Relaxed structures: CaAl2C2

Films of CaAl2C2 with (110) faces were cut to different thicknesses. Each has the bulk's composition, and bare surfaces. Indices refer to the conventional cell of the ordered crystal (P2/m). The in-plane lattice was held at the bulk's, and all atoms relaxed.

CaAl2C2 (P2/m), relaxed in PBE (VASP):
{"group": "P2/m", "cell": {"a": 4.229, "b": 3.195, "c": 5.747, "beta": 107.74}, "sites": [["Al", "2m", 0.2889, 0, 0.1524], ["C", "1b", 0, 0.5, 0], ["C", "1g", 0.5, 0, 0.5], ["Ca", "1f", 0, 0.5, 0.5]]}

The (110) surface of CaAl2C2 (P2/m), 5.0 Å film, relaxed in PBE (VASP):
10
Lattice="5.7471 0.0009 0 -1.2892 5.1414 0 0 0 16.5605" pbc="T T F"
Ca 3.195 0.698 6.714
C 2.551 3.269 6.963
Al 0.881 2.555 7.453
Al 4.222 3.982 7.453
C 0.323 0.697 7.588
C -0.323 3.268 8.973
Al 4.867 1.411 9.107
Al 0.236 5.126 9.107
C 3.196 0.698 9.597
Ca 2.552 3.268 9.847

The (110) surface of CaAl2C2 (P2/m), 7.5 Å film, relaxed in PBE (VASP):
15
Lattice="5.7471 0.0009 0 -1.2892 5.1414 0 0 0 19.0631" pbc="T T F"
Ca 3.274 0.564 7.003
C 2.654 3.169 7.083
Al 4.431 3.892 7.249
Al 0.893 2.405 7.544
C 0.647 0.473 7.83
C 3.519 0.404 9.532
C 0 2.974 9.532
Ca 2.874 2.975 9.532
Al 0.449 4.892 9.511
Al 5.299 1.057 9.552
C 0.644 0.333 11.233
Al 4.856 3.544 11.519
Al 1.317 2.057 11.814
C 3.094 2.78 11.98
Ca 3.763 0.244 12.061

The (110) surface of CaAl2C2 (P2/m), 10.0 Å film, relaxed in PBE (VASP):
20
Lattice="5.7471 0.0009 0 -1.2892 5.1414 0 0 0 21.5658" pbc="T T F"
Ca 2.676 1.071 6.592
Al 3.874 4.524 6.672
C 2.217 3.646 6.883
C -0.28 1.242 7.013
Al 0.435 3.063 7.354
Al 5.138 1.337 8.991
Ca 2.748 3.318 9.322
C 0.064 3.207 9.407
C 3.503 0.934 10.19
Al 0.403 5.044 10.198
C 3.534 1.856 11.376
Al -0.401 2.887 11.368
Ca 3.001 4.614 12.243
C -0.062 4.724 12.159
Al 1.9 1.454 12.575
Al -0.434 4.868 14.212
C 1.571 1.548 14.553
C 3.531 4.286 14.683
Al 1.875 3.407 14.893
Ca 4.362 1.719 14.973
